Relaxed structures from a DFT study of these cases:
- an O vacancy with added 2 H near the interface of amorphous Al2O3 on amorphous InGaZn4O7
- an O vacancy near the interface of amorphous Al2O3 on amorphous InGaZn4O7

They can include metastable forms and reference structures, such as a clean host or a free molecule. Learned potentials proposed many of the starting structures, and made any amorphous part.

A periodic cell (Al52Ga11H2In11O154Zn44), relaxed in HSE06:
274
Lattice="11 0 0 0 11 0 0 0 25.5228" pbc="T T T"
Al 3.628 1.35 0.016
Zn 3.581 4.39 0.049
Zn 0.559 1.352 0.148
O 5.524 3.893 0.164
O 8.569 7.766 0.169
Al 10.694 4.6 0.323
Zn 2.276 6.946 0.302
Zn 5.086 8.642 0.348
Ga 6.648 0.499 0.5
Zn 10.524 7.915 0.45
O 7.011 9.734 0.558
In 7.569 5.832 0.662
O 3.193 8.835 0.754
Zn 8.613 2.301 1.404
O 2.983 5.617 1.422
O 5.98 7.216 1.403
O 3.958 1.856 1.678
O 10.428 1.556 1.785
O 7.758 3.966 2.049
O 6.864 1.357 2.105
O 10.857 4.483 2.102
O 0.824 7.614 2.122
In 7.721 8.449 2.1
In 5.718 3.191 2.259
Zn 4.446 6.532 2.375
O 8.566 6.563 2.533
Zn 1.336 5.721 2.552
Zn 2.346 8.886 2.568
Zn 10.666 10.895 2.736
O 9.511 9.353 2.917
Ga 3.035 0.96 3.016
O 1.651 10.674 3.014
Zn 0.298 2.794 3.135
O 4.846 4.867 3.283
In 8.885 4.817 3.637
Zn 10.461 7.712 3.583
O 3.755 7.919 3.613
O 6.924 9.611 3.601
O 2.147 2.436 3.757
O 4.357 0.025 3.853
Zn 6.271 0.662 3.864
O 5.538 2.546 4.355
O 1.928 5.462 4.43
Zn 5.26 8.957 4.399
In 3.399 3.851 4.597
Ga 8.605 10.02 4.561
O 10.242 0.165 4.742
O 10.151 3.373 4.658
Zn 5.737 5.696 4.807
O 0.859 8.382 4.926
O 9.909 6.283 4.974
Zn 1.013 10.328 5.041
Zn 2.551 7.324 5.065
O 7.542 5 5.303
O 7.646 0.422 5.363
O 6.317 7.358 5.512
Zn 4.181 0.437 5.748
In 0.331 4.82 5.689
O 8.888 8.613 5.697
Zn 9.358 1.528 5.936
Ga 8.087 6.85 5.903
O 4.604 4.618 6.048
O 2.326 0.122 6.219
In 6.388 3.221 6.213
O 5.077 9.74 6.168
O 1.699 3.485 6.586
In 10.648 7.957 6.655
O 3.186 7.722 6.839
Zn 6.589 10.82 6.916
O 5.293 1.45 7.02
Zn 1.417 1.57 7.006
Zn 5.249 8.106 7.136
O 8.125 2.455 7.17
O 0.471 6.111 7.378
Zn 2.69 9.555 7.514
O 10.611 1.389 7.607
O 8.783 6.987 7.696
O 0.723 9.29 7.737
Zn 4.594 5.121 7.914
Zn 2.163 6.78 8.168
O 6.14 4.041 8.256
Ga 1.835 3.749 8.429
O 5.506 6.787 8.476
O 6.699 9.709 8.478
Zn 4.21 1.17 8.619
Zn 9.645 2.832 8.576
Zn 10.964 10.775 8.683
Zn 6.955 2.382 8.831
O 2.482 2.064 8.86
O 2.95 5.071 8.936
Zn 10.103 5.715 8.915
O 3.797 10.273 8.987
Zn 7.077 5.581 9.147
In 8.158 8.469 9.152
O 0.283 3.937 9.363
O 8.678 4.453 9.384
O 9.413 10.059 9.709
O 2.541 7.641 9.861
O 5.657 1.424 9.968
O 8.511 2.027 10.121
Zn 4.628 7.226 10.128
Zn 5.65 10.175 10.145
O 10.561 7.014 10.273
O 1.107 10.932 10.299
O 7.545 7.025 10.451
Ga 8.497 0.331 10.809
In 2.789 9.626 10.761
H 4.766 5.742 10.865
In 2.109 1.657 10.963
Zn 3.36 4.971 11.015
Ga 1.187 7.176 11.044
Ga 8.398 3.667 11.163
Zn 0.366 4.379 11.327
O 4.69 8.73 11.303
Ga 5.388 2.505 11.421
O 3.652 3.126 11.441
Zn 10.696 9.847 11.37
O 7.112 10.369 11.418
O 6.582 3.957 11.47
Zn 9.027 6.929 11.7
O 3.466 0.303 11.843
O 9.596 4.91 11.871
O 1.762 5.681 12.012
O 1.215 8.746 11.988
O 0.685 2.634 12.113
O 9.727 0.339 12.167
O 9.465 8.624 12.643
O 8.497 2.617 12.927
Zn 6.552 5.327 12.95
H 5.174 6.153 12.991
Zn 4.935 7.814 13.035
Ga 10.199 1.877 13.062
Zn 7.83 9.618 13.054
O 5.619 1.659 13.154
Al 4.112 0.552 13.436
O 8.115 6.254 13.685
Zn 0.098 8.562 13.684
Zn 9.756 5.28 13.815
O 3.092 7.544 13.863
Zn 1.551 2.748 14.144
Al 2.106 6.078 14.085
O 6.488 8.42 14.149
Ga 7.159 2.36 14.161
Zn 4.362 3.234 14.166
O 3.165 1.682 14.282
O 2.796 4.436 14.268
O 0.327 6.681 14.252
O 0.205 1.246 14.397
O 10.672 3.787 14.442
O 6.27 4.01 14.43
O 4.301 10.013 14.354
O 7.277 10.751 14.623
O 1.312 9.645 14.803
Al 2.933 8.929 14.934
Al 7.659 7.345 15.014
Al 5.872 9.828 15.275
Al 0.432 0.01 15.539
O 7.876 1.92 15.83
O 9.128 7.836 15.886
Al 8.203 0.215 16.025
O 4.401 5.678 16.048
O 1.902 6.034 16.03
O 9.778 10.437 15.976
Al 5.963 4.795 16.094
Al 0.26 6.74 16.077
O 4.614 3.235 16.209
Al 10.838 3.82 16.159
Al 3.025 4.424 16.189
O 6.846 6.414 16.24
O 1.555 3.271 16.305
O 5.387 0.189 16.584
O 10.184 5.459 16.645
O 3.244 8.439 16.587
O 6.432 8.938 16.717
O 0.979 0.547 17.038
O 7.452 4.2 17.029
Al 9.805 8.991 16.994
O 0.408 8.231 17.07
Al 4.887 1.79 17.166
O 9.908 2.922 17.282
Al 3.539 6.492 17.418
Al 1.665 2.003 17.556
Al 8.017 2.578 17.559
Al 8.624 5.392 17.584
O 7.793 0.017 17.758
Al 6.457 7.477 17.8
Al 1.993 8.682 17.825
O 3.328 1.539 17.98
O 3.112 4.737 17.971
Al 6.136 10.262 17.999
O 6.219 2.363 18.239
O 5.055 6.584 18.448
O 7.817 6.618 18.583
O 2.458 7.222 18.63
O 9.54 9.447 18.689
O 2.254 10.051 18.86
O 1.137 2.936 18.958
O 8.84 1.915 19.105
Al 10.244 3.093 19.127
O 9.209 4.595 19.139
O 6.016 8.836 19.089
O 5.133 0.153 19.339
Al 8.983 0.154 19.257
Al 3.37 0.347 19.281
Al 2.542 4.189 19.515
Al 5.775 3.117 19.747
O 3.978 3.115 20.132
O 6.476 4.712 20.073
O 1.161 5.307 20.069
Al 5.212 5.947 20.084
Al 10.04 8.517 20.085
Al 8.2 5.646 20.168
O 0.763 8.422 20.177
O 10.709 0.267 20.279
Al 2.053 6.971 20.332
Al 1.211 10.155 20.438
O 9.36 7.013 20.483
O 3.595 5.587 20.647
Al 5.07 8.653 20.572
O 7.791 10.822 20.567
O 2.478 0.424 20.811
Al 6.143 0.357 20.88
O 10.559 3.045 20.963
O 3.342 8.341 20.979
O 5.942 2.082 21.169
O 5.875 7.169 21.199
Al 0.586 4.39 21.427
Al 10.771 1.442 21.681
O 9.545 9.204 21.658
O 5.318 9.999 21.659
Al 4.298 2.635 21.863
O 2.196 3.787 22.048
O 8.379 5.57 22.034
O 1.853 6.644 22.135
Al 9.041 7.313 22.199
Al 8.434 10.502 22.236
O 0.965 10.093 22.381
O 9.258 1.144 22.536
Al 3.298 5.346 22.511
Al 2.369 0.332 22.597
Al 2.997 8.075 22.74
O 3.982 1.159 22.787
O 4.728 4.09 22.828
O 1.091 1.632 22.942
O 6.857 0.332 22.985
O 10.794 4.843 22.96
O 7.646 7.95 23.011
Al 5.99 7.227 23.084
O 4.226 6.835 23.168
Al 8.964 4.603 23.343
O 10.447 7.508 23.277
O 7.569 3.394 23.401
Al 10.631 9.319 23.379
Al 5.085 10.566 23.382
Al 7.91 1.674 23.543
O 3.277 9.852 23.48
Al 0.823 6.372 23.643
Al 1.661 3.286 23.767
O 8.98 9.96 23.9
Al 6.056 4.229 24.006
O 2.295 5.111 24.093
O 5.765 8.876 24.078
O 6.548 5.889 24.216
O 1.94 7.886 24.196
Al 7.717 8.899 24.553
O 3.022 2.747 24.76
Al 2.122 9.577 24.986
O 5.056 0.409 25.077
O 0.399 3.184 25.079
O 9.082 4.758 25.12
O 0.306 9.543 25.091
O 8.009 1.481 25.264
O 0.359 6.168 25.418
O 2.182 0.327 25.477

A periodic cell (Al52Ga11H2In11O154Zn44, charge +1, net moment 1 μB), relaxed in HSE06:
274
Lattice="11 0 0 0 11 0 0 0 25.5228" pbc="T T T"
Al 3.632 1.343 0.022
Zn 3.589 4.38 0.037
Zn 0.563 1.337 0.155
O 5.529 3.876 0.156
O 8.573 7.764 0.172
Al 10.7 4.59 0.315
Zn 2.289 6.937 0.295
Zn 10.535 7.905 0.409
Zn 5.101 8.637 0.358
Ga 6.657 0.497 0.494
In 7.585 5.833 0.649
O 7.014 9.73 0.568
O 3.208 8.825 0.753
Zn 8.626 2.305 1.393
O 3.003 5.609 1.416
O 6.016 7.205 1.417
O 3.973 1.852 1.684
O 10.436 1.552 1.801
O 7.769 3.985 2.038
O 6.886 1.354 2.102
O 10.871 4.479 2.096
O 0.85 7.606 2.09
In 7.742 8.453 2.105
In 5.731 3.183 2.245
Zn 4.467 6.52 2.364
Zn 1.355 5.712 2.533
O 8.657 6.59 2.552
Zn 2.354 8.882 2.565
Zn 10.674 10.899 2.764
Ga 3.059 0.953 3.021
O 9.521 9.353 2.965
O 1.669 10.676 3.021
Zn 0.323 2.798 3.131
O 4.863 4.855 3.281
Zn 10.466 7.673 3.509
In 8.914 4.817 3.623
O 3.781 7.911 3.601
O 6.951 9.585 3.635
O 4.389 0.008 3.849
O 2.167 2.427 3.774
Zn 6.314 0.64 3.854
O 5.562 2.521 4.347
O 1.932 5.462 4.424
Zn 5.26 8.963 4.399
In 3.411 3.859 4.584
Ga 8.63 9.989 4.609
O 10.188 3.407 4.651
O 10.267 0.152 4.779
Zn 5.756 5.685 4.802
O 0.909 8.391 4.853
O 9.92 6.329 5.02
Zn 2.586 7.307 5.043
Zn 1.063 10.342 5.039
O 7.566 4.99 5.28
O 7.655 0.389 5.394
O 6.338 7.346 5.513
Zn 4.236 0.452 5.734
In 0.346 4.835 5.702
O 8.892 8.637 5.843
Ga 8.111 6.844 5.902
Zn 9.377 1.489 5.963
O 4.61 4.615 6.043
O 2.375 0.163 6.21
In 6.426 3.198 6.167
O 5.062 9.712 6.193
O 1.716 3.523 6.622
In 10.745 7.972 6.566
O 3.203 7.705 6.829
Zn 6.599 10.747 6.934
O 5.346 1.426 7.038
Zn 1.437 1.598 6.982
Zn 5.247 8.041 7.116
O 8.165 2.459 7.153
O 0.489 6.153 7.393
Zn 2.745 9.567 7.472
O 10.647 1.418 7.625
O 8.641 6.854 7.746
O 0.752 9.348 7.66
Zn 4.614 5.063 7.926
O 6.193 4.017 8.182
Zn 2.225 6.8 8.205
Ga 1.86 3.764 8.46
O 5.541 6.715 8.471
O 6.737 9.649 8.517
Zn 4.19 1.181 8.586
Zn 9.652 2.84 8.566
Zn 0.007 10.791 8.676
Zn 6.948 2.341 8.779
Zn 7.251 5.598 8.805
O 2.488 2.077 8.878
Zn 10.17 5.719 8.921
O 3.002 5.077 8.99
O 3.828 10.276 8.976
In 8.316 8.486 9.122
O 0.314 3.993 9.391
O 8.721 4.463 9.372
O 9.448 10.117 9.726
O 2.36 7.662 9.879
O 5.633 1.452 9.955
O 8.486 2.047 10.102
Zn 5.659 10.302 10.115
O 10.384 7.123 10.249
Zn 5.497 7.439 10.202
O 1.134 10.933 10.295
O 7.445 7.1 10.428
In 2.795 9.565 10.707
Ga 8.498 0.366 10.826
In 2.12 1.651 10.98
Zn 3.236 5.031 10.989
Ga 1.028 7.239 11.046
Ga 8.363 3.692 11.12
O 4.719 8.727 11.297
Ga 5.363 2.537 11.406
O 3.636 3.183 11.431
O 6.545 3.993 11.44
Zn 0.323 4.368 11.361
Zn 10.729 9.955 11.421
O 7.093 10.423 11.426
H 4.623 5.949 11.585
Zn 8.929 6.973 11.73
O 3.485 0.266 11.809
O 9.544 4.948 11.862
O 1.652 5.736 12.016
O 1.17 8.779 12.031
O 0.685 2.635 12.124
O 9.71 0.403 12.195
H 5.173 6.148 12.412
O 9.41 8.66 12.653
O 8.441 2.652 12.906
Zn 6.639 5.259 12.965
O 5.594 1.673 13.137
Ga 10.166 1.955 13.113
Zn 4.835 8.027 13.099
Zn 7.805 9.665 13.06
Al 4.107 0.533 13.406
O 8.089 6.289 13.681
Zn 0.03 8.582 13.702
Zn 9.751 5.309 13.807
O 3.083 7.524 13.863
Zn 1.546 2.716 14.141
Al 2.048 6.073 14.055
O 6.437 8.404 14.15
Ga 7.123 2.365 14.152
Zn 4.322 3.219 14.162
O 2.761 4.434 14.231
O 0.272 6.687 14.239
O 3.152 1.648 14.258
O 4.276 9.977 14.33
O 0.19 1.238 14.399
O 10.584 3.742 14.406
O 6.221 4.033 14.415
O 7.234 10.74 14.627
O 1.276 9.631 14.821
Al 7.625 7.362 15.035
Al 2.883 8.911 14.952
Al 5.838 9.829 15.303
Al 0.403 0.007 15.547
O 7.841 1.918 15.808
O 9.117 7.826 15.88
Al 8.178 0.213 16.02
O 4.364 5.68 16.026
O 1.85 6.02 15.986
O 9.747 10.426 15.965
Al 10.791 3.788 16.129
Al 5.925 4.792 16.105
Al 0.214 6.734 16.071
O 4.591 3.231 16.19
Al 2.976 4.44 16.166
O 6.809 6.409 16.233
O 1.52 3.261 16.27
O 5.352 0.171 16.583
O 10.146 5.432 16.604
O 3.222 8.423 16.591
O 6.45 8.934 16.715
O 0.945 0.546 17.045
O 7.426 4.191 17.017
Al 9.783 8.986 16.997
O 0.383 8.214 17.076
Al 4.863 1.787 17.159
O 9.875 2.9 17.268
Al 3.542 6.484 17.428
Al 1.644 2.002 17.544
Al 7.989 2.564 17.558
Al 8.608 5.37 17.58
O 7.772 0.037 17.752
Al 6.449 7.47 17.806
Al 1.968 8.665 17.84
O 3.082 4.735 17.945
O 3.306 1.535 17.966
Al 6.126 10.263 18.011
O 6.195 2.359 18.226
O 5.056 6.555 18.441
O 7.814 6.61 18.569
O 2.453 7.206 18.63
O 9.513 9.448 18.684
O 2.247 10.046 18.849
O 1.118 2.943 18.936
O 8.816 1.919 19.111
Al 10.229 3.085 19.123
O 9.205 4.591 19.127
O 5.988 8.824 19.078
O 5.123 0.152 19.339
Al 8.972 0.158 19.262
Al 3.359 0.344 19.273
Al 2.531 4.187 19.5
Al 5.765 3.112 19.743
O 3.967 3.115 20.115
O 6.477 4.705 20.067
O 1.158 5.298 20.07
Al 5.211 5.939 20.089
Al 10.028 8.516 20.078
Al 8.199 5.64 20.166
O 0.754 8.418 20.151
O 10.697 0.263 20.268
Al 2.048 6.962 20.334
Al 1.203 10.151 20.429
O 9.347 7.013 20.475
O 3.591 5.584 20.64
Al 5.058 8.649 20.576
O 7.777 10.812 20.563
O 2.466 0.426 20.799
Al 6.132 0.358 20.891
O 10.559 3.034 20.955
O 3.33 8.338 20.976
O 5.926 2.082 21.165
O 5.872 7.166 21.194
Al 0.59 4.373 21.426
Al 10.767 1.433 21.677
O 9.543 9.2 21.654
O 5.309 9.992 21.66
Al 4.274 2.638 21.856
O 2.204 3.769 22.046
O 8.384 5.562 22.029
O 1.85 6.638 22.134
Al 9.04 7.306 22.196
Al 8.427 10.494 22.231
O 0.964 10.084 22.363
O 9.254 1.135 22.526
Al 3.3 5.341 22.509
Al 2.367 0.325 22.586
Al 2.992 8.073 22.739
O 3.976 1.154 22.778
O 4.727 4.088 22.822
O 1.087 1.621 22.94
O 6.851 0.331 22.977
O 10.8 4.829 22.957
O 7.646 7.941 23.011
Al 5.989 7.223 23.084
O 4.225 6.834 23.164
Al 8.97 4.591 23.335
O 10.446 7.502 23.275
O 7.572 3.389 23.394
Al 10.629 9.317 23.367
Al 5.079 10.564 23.383
Al 7.91 1.669 23.536
O 3.272 9.85 23.481
Al 0.824 6.362 23.638
Al 1.661 3.272 23.767
O 8.976 9.954 23.896
Al 6.059 4.221 23.998
O 2.298 5.1 24.088
O 5.769 8.873 24.083
O 6.545 5.884 24.216
O 1.94 7.88 24.197
Al 7.715 8.893 24.551
O 3.021 2.735 24.762
Al 2.128 9.572 24.99
O 5.062 0.407 25.076
O 0.399 3.167 25.079
O 9.088 4.752 25.113
O 0.309 9.547 25.078
O 8.017 1.478 25.258
O 0.365 6.156 25.41
O 2.189 0.316 25.501
